Relaxed surfaces of ScSeS (Pnma)

Miller indices refer to the conventional cell with roughly a = 22.2 Å, b = 3.9 Å, c = 6.5 Å. A slab's termination, or an adsorbate's site, needn't be the most stable one. Unless it was free, the lattice is the bulk crystal's, which may come from another functional.

A (100) slab (8 S, 8 Sc and 8 Se atoms), relaxed in r2SCAN+rVV10 with the first 13 atoms held:
24
Lattice="3.8699 0 0 0 6.5799 0 0 0 35.6847" pbc="T T F"
Sc 2.902 2.543 12.035
S 2.902 4.75 13.179
S 0.967 1.83 13.419
Sc 0.967 4.037 14.563
S 0.967 6.191 15.918
Se 2.902 2.891 16.461
Sc 2.902 0.206 17.276
Se 2.902 4.27 18.409
Se 0.967 0.981 19.148
Sc 0.967 3.496 20.281
Se 0.967 6.181 21.096
S 2.902 2.901 21.639
Sc 2.902 0.747 22.994
Se 3.044 0.625 7.217
Se 0.511 2.366 8.14
Sc 0.813 6.433 9.25
Se 3.229 3.962 9.578
S 2.751 0.402 10.707
S 0.968 1.776 24.274
S 2.903 5.266 24.281
Sc 2.903 3.07 25.908
Sc 0.968 6.268 25.926
S 0.968 4.057 27.07
Se 2.903 0.856 27.269

A (201) slab (32 S, 32 Sc and 32 Se atoms), relaxed in r2SCAN+rVV10 with the first 44 atoms held:
96
Lattice="7.7398 0 0 0 25.565 0 0 0 24.9884" pbc="T T F"
Se 2.902 4.591 10.324
Se 6.772 4.591 10.324
Sc 0.967 2.588 10.624
Sc 4.837 2.588 10.624
S 0.967 7.716 10.689
S 4.837 7.716 10.689
S 2.902 1.117 10.813
S 6.772 1.117 10.813
S 0.967 23.592 10.987
S 4.837 23.592 10.987
Sc 2.902 12.553 11.203
Sc 6.772 12.553 11.203
Se 0.967 14.77 11.208
Se 4.837 14.77 11.208
S 0.967 11 11.304
S 4.837 11 11.304
Se 2.902 18.058 11.463
Se 6.772 18.058 11.463
Se 2.902 20.438 11.643
Se 6.772 20.438 11.643
Sc 2.902 6.857 11.897
Sc 6.772 6.857 11.897
Sc 0.967 16.852 13.091
Sc 4.837 16.852 13.091
Se 0.967 3.271 13.346
Se 4.837 3.271 13.346
Se 0.967 5.651 13.525
Se 4.837 5.651 13.525
S 2.902 12.709 13.684
S 6.772 12.709 13.684
Se 2.902 8.939 13.78
Se 6.772 8.939 13.78
Sc 0.967 11.156 13.785
Sc 4.837 11.156 13.785
S 2.902 0.117 14.002
S 6.772 0.117 14.002
S 0.967 22.592 14.176
S 4.837 22.592 14.176
S 2.902 15.994 14.3
S 6.772 15.994 14.3
Sc 2.902 21.122 14.365
Sc 6.772 21.122 14.365
Se 0.967 19.118 14.664
Se 4.837 19.118 14.664
S 6.771 7.76 7.046
S 2.901 8.682 7.348
Se 0.964 16.294 7.405
Se 4.84 16.294 7.404
Se 0.785 25.487 7.694
Se 5.012 25.486 7.697
Se 0.346 2.175 7.829
Se 5.444 2.177 7.826
Se 6.771 5.596 7.814
Se 2.902 5.263 8.058
Sc 1.191 7.345 8.278
Sc 4.612 7.346 8.278
S 6.773 22.337 8.303
S 2.901 22.413 8.275
S 0.973 19.318 8.507
S 4.831 19.32 8.503
S 2.903 12.715 8.602
S 6.772 12.709 8.6
Sc 2.903 17.77 8.605
Sc 6.771 17.782 8.604
Sc 0.967 14.156 8.72
Sc 4.837 14.157 8.72
Sc 0.978 21.534 9.62
Sc 4.826 21.535 9.619
Sc 2.903 24.469 9.648
Sc 6.771 24.418 9.669
Sc 4.836 24.805 15.341
Sc 0.968 24.856 15.319
Sc 2.914 2.174 15.369
Sc 6.762 2.176 15.368
Sc 2.903 9.552 16.269
Sc 6.772 9.553 16.268
Sc 0.968 5.928 16.385
Sc 4.837 5.939 16.383
S 0.968 11 16.389
S 4.837 10.994 16.386
S 2.909 4.389 16.486
S 6.767 4.391 16.481
S 4.839 1.296 16.714
S 0.967 1.372 16.685
Sc 3.128 16.363 16.711
Sc 6.549 16.364 16.711
Se 4.838 18.446 16.93
Se 0.969 18.113 17.174
Se 2.296 21.532 17.162
Se 7.394 21.534 17.16
Se 2.728 23.788 17.291
Se 6.955 23.787 17.295
Se 2.9 7.415 17.585
Se 6.776 7.415 17.583
S 4.838 15.027 17.641
S 0.968 15.949 17.942

A (001) slab (16 S, 16 Sc and 16 Se atoms), relaxed in r2SCAN+rVV10:
48
Lattice="3.8699 0 0 0 21.9178 0 0 0 27.6894" pbc="T T F"
S 0.967 0.133 7.485
Se 0.967 4.908 7.931
S 2.902 13.952 8.087
Sc 2.902 1.316 8.476
Se 2.902 18.907 8.457
Sc 2.902 6.625 8.99
Sc 0.967 15.024 8.976
S 0.967 8.15 9.086
Se 0.967 3.147 9.537
Sc 0.967 20.557 9.612
Se 2.902 16.949 9.809
S 2.902 0.07 10.468
S 2.902 11.023 10.478
Sc 0.967 9.641 11.216
Se 2.902 5.77 11.481
Se 0.967 14.112 11.622
S 0.967 19.435 11.896
Sc 0.967 3.9 12.262
Sc 2.902 18.013 12.281
Se 2.902 7.865 12.618
Sc 2.902 12.202 12.675
S 2.902 2.532 12.79
Se 0.967 16.073 12.996
S 0.967 10.823 13.401
S 0.967 21.782 14.288
Se 0.967 5.114 14.694
S 2.902 13.491 14.899
Sc 2.902 1.243 15.015
Se 2.902 18.824 15.071
Sc 2.902 7.054 15.409
Sc 0.967 14.859 15.428
S 0.967 8.476 15.794
Se 0.967 3.153 16.067
Se 2.902 16.729 16.209
Sc 0.967 20.6 16.473
S 2.902 0.064 17.212
S 2.902 11.029 17.222
Se 2.902 5.99 17.881
Sc 0.967 9.598 18.078
Se 0.967 14.106 18.152
S 0.967 19.109 18.604
Sc 0.967 4.065 18.713
Sc 2.902 17.584 18.699
Se 2.902 7.948 19.232
Sc 2.902 12.275 19.214
S 2.902 2.993 19.602
Se 0.967 15.866 19.759
S 0.967 11.092 20.205

A (101) slab (16 S, 16 Sc and 16 Se atoms), relaxed in r2SCAN+rVV10:
48
Lattice="3.8699 0 0 0 22.8842 0 0 0 26.7426" pbc="T T F"
S 0.967 21.847 7.314
Se 0.967 7.271 7.847
S 0.967 10.725 8.023
Sc 2.902 9.252 8.352
Sc 2.902 20.912 8.361
S 2.902 13.921 8.555
S 0.967 2.569 8.761
Se 0.967 17.085 8.875
Sc 2.902 3.993 9.379
Sc 0.967 12.826 9.647
Se 0.967 19.32 9.689
Se 0.967 6.037 9.884
Sc 2.902 15.692 10.379
Se 2.902 22.507 10.663
Se 2.902 9.154 10.983
Sc 0.967 1.687 11.16
Se 2.902 11.487 11.499
S 0.967 14.465 11.453
S 2.902 3.23 11.629
Sc 0.967 7.611 12.244
S 2.902 17.427 12.297
Sc 0.967 18.881 12.344
Se 2.902 20.991 12.523
S 2.902 6.388 13.096
S 0.967 1.179 13.646
Se 0.967 9.461 14.219
Sc 2.902 11.571 14.398
S 0.967 13.025 14.445
Sc 2.902 22.841 14.498
S 0.967 4.337 15.113
Se 0.967 18.965 15.244
S 2.902 15.986 15.29
Sc 2.902 5.88 15.583
Se 0.967 21.298 15.759
Se 0.967 7.945 16.08
Sc 0.967 14.76 16.364
Se 2.902 1.53 16.858
Se 2.902 11.132 17.054
Sc 2.902 17.626 17.096
Sc 0.967 3.575 17.364
Se 2.902 13.367 17.868
S 2.902 4.998 17.981
S 0.967 16.531 18.187
Sc 0.967 9.54 18.381
Sc 0.967 21.2 18.391
S 2.902 19.727 18.72
Se 2.902 0.297 18.895
S 2.902 8.605 19.429
